Relaxed surfaces of ScNi2B2C (I4/mmm)

Miller indices refer to the conventional cell with roughly a = 3.3 Å, c = 10.6 Å. A slab's termination, or an adsorbate's site, needn't be the most stable one. Unless it was free, the lattice is the bulk crystal's, which may come from another functional.

A (112) slab (10 B, 5 C, 10 Ni and 5 Sc atoms), relaxed in r2SCAN:
30
Lattice="4.7553 0 0 0 5.8129 0 0 0 24.7888" pbc="T T F"
B 0 3.493 7.628
C 0 4.888 8.004
Ni 1.206 2.035 8.067
Ni 3.55 2.035 8.067
Sc 2.378 4.762 8.185
B 0 0.462 8.537
B 2.378 2.544 9.57
Ni 1.189 0.939 10.193
Ni 3.566 0.939 10.193
Sc 0 3.836 10.276
C 2.378 3.856 10.279
B 2.378 5.234 10.837
B 0 1.548 11.747
C 0 2.895 12.394
Sc 2.378 2.895 12.394
Ni 1.185 5.802 12.394
Ni 3.57 5.802 12.394
B 0 4.243 13.042
B 2.378 0.557 13.952
C 2.378 1.934 14.51
Sc 0 1.955 14.512
Ni 1.189 4.852 14.595
Ni 3.566 4.852 14.595
B 2.378 3.246 15.218
B 0 5.329 16.251
Sc 2.378 1.029 16.604
Ni 1.206 3.756 16.722
Ni 3.55 3.756 16.722
C 0 0.903 16.785
B 0 2.298 17.161

A (110) slab (20 B, 10 C, 20 Ni and 10 Sc atoms), relaxed in r2SCAN:
60
Lattice="4.7553 0 0 0 10.6088 0 0 0 26.7881" pbc="T T F"
Ni 1.189 2.652 7.509
Ni 3.566 2.652 7.509
C 0 5.312 8.542
C 2.378 10.601 8.542
B 2.378 1.474 8.598
B 0 3.831 8.598
Sc 0 0.097 8.774
Sc 2.378 5.207 8.774
B 0 6.718 8.832
B 2.378 9.195 8.832
Ni 1.189 7.957 9.736
Ni 3.566 7.957 9.736
Ni 1.189 2.652 9.851
Ni 3.566 2.652 9.851
B 2.378 6.789 10.933
B 0 9.124 10.933
C 0 -0.001 11.037
Sc 2.378 0.071 11.044
B 0 1.489 11.041
B 2.378 3.815 11.041
Sc 0 5.234 11.044
C 2.378 5.305 11.037
Ni 1.189 2.652 12.246
Ni 3.566 2.652 12.246
Ni 1.189 7.957 12.162
Ni 3.566 7.957 12.162
B 0 6.784 13.345
B 2.378 9.129 13.345
Sc 0 0 13.394
C 2.378 0 13.394
B 2.378 1.48 13.444
B 0 3.825 13.444
C 0 5.304 13.394
Sc 2.378 5.304 13.394
Ni 1.189 7.957 14.542
Ni 3.566 7.957 14.542
Ni 1.189 2.652 14.626
Ni 3.566 2.652 14.626
Sc 0 5.375 15.745
B 2.378 6.794 15.747
B 0 9.12 15.747
Sc 2.378 10.538 15.745
C 0 0.001 15.751
C 2.378 5.304 15.751
B 0 1.484 15.855
B 2.378 3.82 15.855
Ni 1.189 7.957 16.937
Ni 3.566 7.957 16.937
Ni 1.189 2.652 17.052
Ni 3.566 2.652 17.052
B 2.378 1.414 17.956
B 0 3.891 17.956
Sc 2.378 5.401 18.015
Sc 0 10.512 18.015
C 2.378 0.008 18.246
C 0 5.297 18.246
B 0 6.778 18.19
B 2.378 9.135 18.19
Ni 1.189 7.957 19.28
Ni 3.566 7.957 19.28

A (101) slab (20 B, 10 C, 20 Ni and 10 Sc atoms), relaxed in r2SCAN:
60
Lattice="5.8129 0 0 1.945 6.4375 0 0 0 30.9266" pbc="T T F"
Sc 5.778 0.024 7.807
Ni 3.022 0.792 8.266
Ni 4.082 4.063 8.336
B 4.457 2.06 8.594
B 5.553 5.434 8.651
C 5.808 1.761 9.104
C 6.866 4.962 9.119
B 1.386 1.361 9.415
B 2.434 4.513 9.441
Ni 2.923 2.606 9.819
Ni 3.89 5.869 9.838
Sc 5.814 3.519 10.607
Sc 4.823 0.298 10.768
Ni 1.919 1.18 11.443
Ni 2.906 4.386 11.443
B 3.468 2.462 11.786
B 4.451 5.678 11.786
C 4.813 2.07 12.278
C 5.786 5.266 12.289
B 6.174 1.648 12.694
B 7.154 4.863 12.699
Ni 2.884 6.153 13.049
Ni 1.914 2.935 13.053
Sc 3.844 0.595 13.882
Sc 4.84 3.805 13.861
Ni 0.965 1.465 14.66
Ni 1.941 4.683 14.665
B 2.514 2.749 15.014
B 3.492 5.974 15.003
C 3.868 2.344 15.463
C 4.84 5.563 15.463
B 5.222 1.939 15.912
B 6.189 5.151 15.924
Ni 5.795 0.005 16.261
Ni 6.771 3.223 16.266
Sc 3.892 4.093 17.044
Sc 2.895 0.883 17.065
Ni 5.822 1.753 17.874
Ni 6.796 4.973 17.877
B 1.561 3.04 18.233
B 2.527 6.262 18.228
C 2.923 2.618 18.648
C 3.894 5.859 18.638
B 4.268 2.226 19.141
B 5.23 5.447 19.141
Ni 4.83 0.302 19.483
Ni 5.817 3.508 19.484
Sc 2.912 4.39 20.159
Sc 1.922 1.169 20.32
Ni 4.812 2.082 21.108
Ni 5.79 5.256 21.089
B 5.301 0.175 21.486
B 6.35 3.327 21.511
C 1.928 2.927 21.823
C 2.815 6.163 21.808
B 3.279 2.628 22.333
B 4.128 5.692 22.275
Ni 3.653 0.625 22.591
Ni 4.714 3.896 22.661
Sc 1.957 4.664 23.12

A (213) slab (32 B, 16 C, 32 Ni and 16 Sc atoms), relaxed in r2SCAN:
96
Lattice="5.8129 0 0 1.945 14.9111 0 0 0 25.9706" pbc="T T F"
Sc 5.802 0.29 7.727
B 4.471 2.41 7.749
B 5.583 10.01 7.76
Ni 3.053 1.125 7.889
Ni 4.163 8.632 7.961
C 6.96 9.838 8.09
C 5.868 2.402 8.173
Ni 3.011 3.437 8.533
Ni 4.046 10.951 8.46
B 1.454 2.168 8.643
B 2.515 9.595 8.603
B 5.478 14.455 8.89
Sc 5.736 4.526 9
B 4.428 6.941 9.03
Sc 6.807 11.943 9.006
Ni 3.967 13.195 9.124
Ni 2.969 5.662 9.232
C 5.791 6.755 9.533
C 6.799 14.251 9.528
Ni 1.902 0.54 9.85
Ni 2.871 7.968 9.841
B 2.374 14.102 10.048
B 1.357 6.617 10.051
Sc 5.825 9.014 10.127
B 4.524 11.598 10.244
Sc 4.772 1.656 10.336
B 3.513 4.111 10.327
Ni 2.941 10.264 10.52
Ni 1.919 2.801 10.576
C 5.825 11.374 10.941
C 4.824 3.897 11.008
Ni 2.938 12.526 11.21
Ni 1.909 5.056 11.276
B 6.203 3.737 11.539
B 7.201 11.196 11.47
Sc 5.77 13.663 11.591
B 2.494 1.193 11.688
Sc 4.832 6.183 11.659
B 3.491 8.643 11.65
Ni 1.929 7.325 11.933
Ni 2.886 14.786 11.935
C 3.833 1.006 12.323
C 4.841 8.451 12.252
Ni 1.937 9.603 12.594
Ni 0.939 2.136 12.668
B 5.197 0.823 12.899
B 6.188 8.283 12.861
Sc 4.864 10.724 12.922
Sc 3.844 3.305 13.048
B 2.52 5.746 13.11
B 3.512 13.206 13.071
Ni 1.957 11.893 13.303
Ni 0.959 4.426 13.376
C 4.875 13.023 13.648
C 3.867 5.577 13.718
Ni 0.967 6.704 14.037
Ni 1.955 14.154 14.035
B 5.217 5.386 14.321
Sc 3.877 7.846 14.311
B 6.214 12.836 14.282
Sc 2.939 0.366 14.379
B 2.505 10.292 14.432
B 1.507 2.832 14.5
Ni 6.799 8.973 14.694
Ni 5.77 1.503 14.761
C 2.883 2.655 15.03
C 3.884 10.132 14.962
Ni 6.789 11.228 15.395
Ni 5.767 3.765 15.45
B 5.195 9.918 15.644
Sc 3.937 12.373 15.635
B 4.184 2.431 15.727
Sc 2.883 5.015 15.843
B 1.538 7.411 15.92
B 2.466 14.838 15.923
Ni 5.837 6.06 16.13
Ni 6.806 13.489 16.121
C 2.918 7.274 16.437
C 3.854 14.689 16.442
Ni 5.739 8.367 16.739
Ni 4.741 0.834 16.847
B 4.281 7.088 16.94
Sc 1.901 2.086 16.965
Sc 2.973 9.503 16.97
B 5.175 14.486 17.081
B 7.254 11.861 17.328
B 6.193 4.434 17.368
Ni 5.697 10.592 17.438
Ni 4.662 3.078 17.51
C 2.84 11.627 17.797
C 1.748 4.191 17.881
Ni 4.545 5.397 18.009
Ni 5.655 12.904 18.081
B 3.126 4.019 18.211
B 4.237 11.619 18.222
Sc 2.906 13.739 18.244
